Relaxed structures: Cmcm NbB(010) on Fm-3m Cu(110)

5 cells of NbB(010) on 6 of Cu(110), with [10-2] along [001]; the film is strained by +4.3% and −0.5% in the plane and −0.7% along its normal. The learned potential PET-MAD placed the film on the substrate, for up to three pairs of terminations. DFT then relaxed up to 6 Å on each side of the interface, with the rest of the substrate held and the rest of the film rigid, and the same atoms of each slab alone.

The interface (30 B, 60 Cu and 30 Nb atoms), relaxed in r2SCAN+rVV10:
120
Lattice="0 7.1388 0 -7.5718 0 0 0 0 38.4" pbc="T T F"
Cu -6.306 1.783 7.171
Cu -3.782 1.783 7.171
Cu -1.258 1.783 7.171
Cu -6.306 5.352 7.171
Cu -3.782 5.352 7.171
Cu -1.258 5.352 7.171
Cu -7.568 3.568 8.306
Cu -5.044 3.568 8.306
Cu -2.52 3.568 8.306
Cu -7.568 7.137 8.306
Cu -5.044 7.137 8.306
Cu -2.52 7.137 8.306
Cu -6.305 1.785 9.604
Cu -3.781 1.785 9.604
Cu -1.257 1.785 9.604
Cu -6.305 5.354 9.604
Cu -3.781 5.354 9.604
Cu -1.257 5.354 9.604
Cu -7.57 0 10.839
Cu -5.046 0 10.839
Cu -2.523 0 10.839
Cu -7.57 3.569 10.839
Cu -5.046 3.569 10.839
Cu -2.523 3.569 10.839
Cu -6.31 1.785 12.077
Cu -3.786 1.785 12.077
Cu -1.262 1.785 12.077
Cu -6.31 5.354 12.077
Cu -3.786 5.354 12.077
Cu -1.262 5.354 12.077
Cu -0.013 0.014 13.259
Cu -5.025 3.561 13.35
Cu -0.017 3.561 13.313
Cu -5.031 0.019 13.357
Cu -2.543 3.602 13.392
Cu -2.524 7.116 13.408
Cu -6.312 5.356 14.464
Cu -6.277 1.811 14.592
Cu -1.329 1.815 14.597
Cu -3.763 1.776 14.702
Cu -1.266 5.33 14.687
Cu -3.821 5.389 14.703
Cu -0.047 0.072 15.613
Cu -0.012 3.485 15.782
Cu -5.083 0.091 15.929
Cu -5.013 3.578 15.887
Cu -2.574 3.659 15.985
Cu -2.537 7.017 16.039
Cu -6.393 5.353 16.739
Cu -1.417 1.772 17.084
Cu -6.274 1.945 17.173
Cu -3.783 1.823 17.268
Cu -4.049 5.527 17.435
Cu -1.04 4.704 17.6
Cu -7.513 7.107 17.903
Cu -5.04 0.494 18.743
Cu -3.099 3.7 18.689
Cu -2.157 6.588 18.664
Cu -0.231 2.401 18.932
Cu -6.349 5.085 18.951
Nb -2.626 1.528 20.176
Nb -5.522 2.931 20.192
Nb -7.158 0.108 20.333
Nb -1.079 4.443 20.273
Nb -4.098 5.754 20.265
B -4.86 0.777 21.02
B -3.321 3.659 21.033
B -1.855 6.546 21.046
B -0.322 2.273 21.052
B -6.361 5.08 21.075
B -1.107 0.834 22.002
B -4.093 2.228 21.979
B -7.108 3.664 21.996
B -2.587 5.1 22.014
B -5.609 6.51 22.021
Nb -3.352 0.102 22.743
Nb -6.363 1.529 22.74
Nb -1.837 2.959 22.745
Nb -4.841 4.367 22.753
Nb -0.328 5.813 22.762
Nb -1.071 0.817 24.592
Nb -4.1 2.239 24.593
Nb -7.129 3.669 24.59
Nb -2.587 5.098 24.593
Nb -5.615 6.521 24.591
B -3.343 0.099 25.314
B -6.372 1.527 25.314
B -1.829 2.954 25.314
B -4.857 4.382 25.314
B -0.314 5.81 25.314
B -7.129 0.1 26.356
B -2.586 1.528 26.356
B -5.615 2.956 26.356
B -1.072 4.384 26.356
B -4.1 5.811 26.356
Nb -4.857 0.814 27.083
Nb -0.314 2.242 27.083
Nb -3.343 3.669 27.083
Nb -6.372 5.097 27.083
Nb -1.829 6.525 27.083
Nb -7.128 0.097 28.902
Nb -2.585 1.525 28.902
Nb -5.614 2.953 28.902
Nb -1.071 4.38 28.902
Nb -4.099 5.808 28.902
B -4.857 0.812 29.637
B -0.314 2.24 29.637
B -3.343 3.668 29.637
B -6.371 5.095 29.637
B -1.828 6.523 29.637
B -1.072 0.81 30.632
B -4.1 2.237 30.632
B -7.129 3.665 30.632
B -2.586 5.093 30.632
B -5.615 6.521 30.632
Nb -3.344 0.095 31.335
Nb -6.373 1.523 31.335
Nb -1.83 2.951 31.335
Nb -4.858 4.378 31.335
Nb -0.315 5.806 31.335

The strained slab of Cmcm NbB(010) alone (30 B and 30 Nb atoms), relaxed in r2SCAN+rVV10:
60
Lattice="0 7.1388 0 -7.5718 0 0 0 0 25.6" pbc="T T F"
Nb -7.121 0.126 7.247
Nb -2.579 1.553 7.247
Nb -5.608 2.981 7.248
Nb -1.064 4.409 7.248
Nb -4.093 5.838 7.248
B -4.851 0.84 8
B -0.308 2.268 8
B -3.336 3.696 7.999
B -6.365 5.123 8
B -1.822 6.551 8
B -1.064 0.84 8.94
B -4.093 2.268 8.94
B -7.122 3.696 8.941
B -2.579 5.124 8.94
B -5.608 6.551 8.941
Nb -3.336 0.126 9.698
Nb -6.365 1.554 9.698
Nb -1.822 2.982 9.698
Nb -4.85 4.41 9.698
Nb -0.307 5.837 9.698
Nb -1.065 0.84 11.564
Nb -4.093 2.268 11.564
Nb -7.122 3.696 11.564
Nb -2.579 5.124 11.564
Nb -5.608 6.551 11.564
B -3.336 0.126 12.279
B -6.365 1.554 12.279
B -1.821 2.982 12.279
B -4.85 4.41 12.279
B -0.307 5.837 12.279
B -7.122 0.128 13.322
B -2.579 1.555 13.322
B -5.607 2.983 13.322
B -1.064 4.411 13.322
B -4.093 5.839 13.322
Nb -4.85 0.841 14.049
Nb -0.307 2.269 14.049
Nb -3.336 3.697 14.049
Nb -6.365 5.124 14.049
Nb -1.821 6.552 14.049
Nb -7.121 0.124 15.867
Nb -2.578 1.552 15.867
Nb -5.606 2.98 15.867
Nb -1.063 4.408 15.867
Nb -4.092 5.835 15.867
B -4.85 0.839 16.603
B -0.307 2.267 16.603
B -3.335 3.695 16.603
B -6.364 5.123 16.603
B -1.821 6.55 16.603
B -1.064 0.837 17.598
B -4.093 2.265 17.598
B -7.122 3.693 17.598
B -2.579 5.12 17.598
B -5.607 6.548 17.598
Nb -3.337 0.122 18.3
Nb -6.366 1.55 18.3
Nb -1.823 2.978 18.3
Nb -4.851 4.406 18.3
Nb -0.308 5.833 18.3
